Relaxed structures: Fd-3m ZrW2(100) on Pbcn Rh2O3(100)

1 cell of ZrW2(100) on 1 of Rh2O3(100), with [01-1] along [010]; the film is strained by +0.0% and −3.8% in the plane and +1.8% along its normal. The learned potential PET-MAD placed the film on the substrate, for up to three pairs of terminations. DFT then relaxed up to 6 Å on each side of the interface, with the rest of the substrate held and the rest of the film rigid, and the same atoms of each slab alone.

The interface (42 O, 28 Rh, 14 W and 7 Zr atoms), relaxed in r2SCAN+rVV10:
91
Lattice="5.1769 0 0 0 5.3801 0 0 0 51.2" pbc="T T F"
O 0.542 2.039 6.873
O 4.633 4.729 6.868
Rh 1.216 0.198 7.205
Rh 3.956 2.888 7.204
O 2.855 1.347 7.871
O 2.316 4.039 7.873
Rh 1.309 2.517 8.693
Rh 3.863 5.207 8.69
O 0.551 0.578 9.048
O 4.617 3.267 9.048
O 3.131 0.615 10.473
O 2.042 3.305 10.473
Rh 3.873 2.517 10.803
Rh 1.302 5.207 10.802
O 0.26 1.342 11.572
O 4.917 4.032 11.574
Rh 3.881 0.164 12.347
Rh 1.295 2.854 12.347
O 3.137 2.079 12.67
O 2.039 4.769 12.67
O 0.549 2.079 14.098
O 4.628 4.769 14.098
Rh 1.293 0.164 14.422
Rh 3.884 2.854 14.422
O 2.85 1.345 15.195
O 2.327 4.035 15.195
Rh 1.293 2.526 15.968
Rh 3.884 5.216 15.968
O 0.549 0.611 16.291
O 4.628 3.301 16.291
O 3.137 0.611 17.72
O 2.039 3.301 17.72
Rh 3.881 2.526 18.043
Rh 1.295 5.216 18.043
O 0.262 1.345 18.817
O 4.915 4.035 18.817
Rh 3.881 0.164 19.59
Rh 1.295 2.854 19.59
O 3.137 2.079 19.913
O 2.039 4.769 19.913
O 0.549 2.079 21.342
O 4.628 4.769 21.342
Rh 1.293 0.164 21.665
Rh 3.884 2.854 21.665
O 2.85 1.345 22.439
O 2.327 4.035 22.439
Rh 1.293 2.526 23.212
Rh 3.884 5.216 23.212
O 0.549 0.611 23.535
O 4.628 3.301 23.535
O 3.137 0.611 24.964
O 2.039 3.301 24.964
Rh 3.881 2.526 25.287
Rh 1.295 5.216 25.287
O 0.264 1.353 26.054
O 4.916 4.039 26.052
Rh 3.88 0.173 26.815
Rh 1.291 2.853 26.851
O 3.131 2.053 27.185
O 2.044 4.773 27.17
O 4.633 4.851 28.515
O 0.562 2.159 28.589
Rh 3.917 2.946 28.85
Rh 1.228 0.236 28.968
O 2.277 4.01 29.671
O 2.977 1.345 29.849
Rh 4.072 5.161 30.529
Rh 1.675 2.525 30.833
O 0.001 3.586 31.247
Zr 4.002 2.034 31.943
O 1.46 0.85 32.157
W 0.115 4.742 32.893
W 2.7 4.727 32.922
Zr 1.433 2.037 33.944
W 4.002 0.674 34.841
W 4.006 3.363 34.842
Zr 1.417 4.727 35.815
W 0.115 2.028 36.789
W 2.71 2.03 36.794
Zr 3.999 4.72 37.763
W 1.41 0.684 38.729
W 1.411 3.374 38.729
Zr 4 2.029 39.702
W 0.121 4.718 40.668
W 2.702 4.719 40.667
Zr 1.414 2.029 41.636
W 4.005 0.677 42.591
W 4.002 3.378 42.595
Zr 1.417 4.724 43.537
W 0.191 2.031 44.361
W 2.645 2.034 44.363

The strained slab of Fd-3m ZrW2(100) alone (14 W and 7 Zr atoms), relaxed in r2SCAN+rVV10:
21
Lattice="5.1769 0 0 0 5.3801 0 0 0 25.6" pbc="T T F"
Zr 3.615 1.844 6.706
W 2.308 4.534 7.445
W 4.927 4.534 7.446
Zr 1.026 1.844 8.455
W 3.615 0.494 9.38
W 3.615 3.193 9.38
Zr 1.026 4.534 10.332
W 2.322 1.844 11.312
W 4.908 1.843 11.312
Zr 3.615 4.534 12.282
W 1.026 0.498 13.248
W 1.027 3.188 13.248
Zr 3.616 1.843 14.222
W 2.319 4.533 15.186
W 4.914 4.532 15.187
Zr 1.03 1.842 16.155
W 3.621 0.491 17.11
W 3.618 3.192 17.114
Zr 1.033 4.538 18.057
W 2.261 1.847 18.882
W 4.984 1.845 18.881

The interface (42 O, 28 Rh, 14 W and 7 Zr atoms), relaxed in r2SCAN+rVV10:
91
Lattice="5.1769 0 0 0 5.3801 0 0 0 51.2" pbc="T T F"
O 0.542 2.039 6.7
O 4.633 4.729 6.695
Rh 1.216 0.198 7.032
Rh 3.956 2.888 7.031
O 2.855 1.347 7.698
O 2.316 4.039 7.7
Rh 1.309 2.517 8.52
Rh 3.863 5.207 8.517
O 0.551 0.578 8.875
O 4.617 3.267 8.875
O 3.131 0.615 10.3
O 2.042 3.305 10.3
Rh 3.873 2.517 10.63
Rh 1.302 5.207 10.629
O 0.26 1.342 11.399
O 4.917 4.032 11.401
Rh 3.881 0.164 12.173
Rh 1.295 2.854 12.173
O 3.137 2.079 12.497
O 2.039 4.769 12.497
O 0.549 2.079 13.925
O 4.628 4.769 13.925
Rh 1.293 0.164 14.249
Rh 3.884 2.854 14.249
O 2.85 1.345 15.022
O 2.327 4.035 15.022
Rh 1.293 2.526 15.795
Rh 3.884 5.216 15.795
O 0.549 0.611 16.119
O 4.628 3.301 16.119
O 3.137 0.611 17.547
O 2.039 3.301 17.547
Rh 3.881 2.526 17.87
Rh 1.295 5.216 17.87
O 0.262 1.345 18.644
O 4.915 4.035 18.644
Rh 3.881 0.164 19.417
Rh 1.295 2.854 19.417
O 3.137 2.079 19.74
O 2.039 4.769 19.74
O 0.549 2.079 21.169
O 4.628 4.769 21.169
Rh 1.293 0.164 21.492
Rh 3.884 2.854 21.492
O 2.85 1.345 22.266
O 2.327 4.035 22.266
Rh 1.293 2.526 23.039
Rh 3.884 5.216 23.039
O 0.549 0.611 23.362
O 4.628 3.301 23.362
O 3.137 0.611 24.791
O 2.039 3.301 24.791
Rh 3.881 2.526 25.114
Rh 1.295 5.216 25.114
O 0.26 1.346 25.873
O 4.913 4.037 25.872
Rh 3.888 0.165 26.656
Rh 1.28 2.855 26.655
O 3.144 2.088 27.016
O 2.032 4.772 27.007
O 0.526 2.112 28.354
O 4.641 4.789 28.363
Rh 1.274 0.188 28.731
Rh 3.9 2.878 28.779
O 2.836 1.36 29.575
O 2.312 4.06 29.609
Rh 1.35 2.533 30.425
Rh 3.82 5.163 30.385
O 0.615 0.656 30.691
O 4.606 3.348 30.779
W 2.276 0.947 32.284
W 4.799 1.057 32.394
Zr 3.594 3.641 32.822
W 0.991 2.389 34.153
W 0.962 5.055 34.151
Zr 3.544 0.994 35.098
W 2.26 3.693 36.063
W 4.84 3.692 36.064
Zr 0.965 1.005 37.053
W 3.556 2.345 38.013
W 3.557 5.035 38.012
Zr 0.968 3.691 38.978
W 2.268 1 39.945
W 4.846 1.001 39.946
Zr 3.557 3.689 40.92
W 0.97 2.344 41.877
W 0.97 5.036 41.88
Zr 3.56 1.001 42.822
W 2.269 3.693 43.786
W 4.86 3.694 43.788
Zr 0.971 1.008 44.543

The strained slab of Fd-3m ZrW2(100) alone (14 W and 7 Zr atoms), relaxed in r2SCAN+rVV10:
21
Lattice="5.1769 0 0 0 5.3801 0 0 0 25.6" pbc="T T F"
W 2.269 1.194 6.685
W 4.726 1.198 6.684
Zr 3.497 3.886 7.489
W 0.909 2.551 8.46
W 0.908 5.219 8.46
Zr 3.497 1.195 9.453
W 2.204 3.885 10.408
W 4.79 3.885 10.408
Zr 0.908 1.195 11.381
W 3.496 2.54 12.351
W 3.497 5.23 12.351
Zr 0.908 3.886 13.317
W 2.208 1.195 14.284
W 4.786 1.196 14.285
Zr 3.497 3.884 15.258
W 0.911 2.539 16.216
W 0.91 5.231 16.219
Zr 3.501 1.196 17.161
W 2.21 3.888 18.125
W 4.801 3.889 18.127
Zr 0.911 1.203 18.882
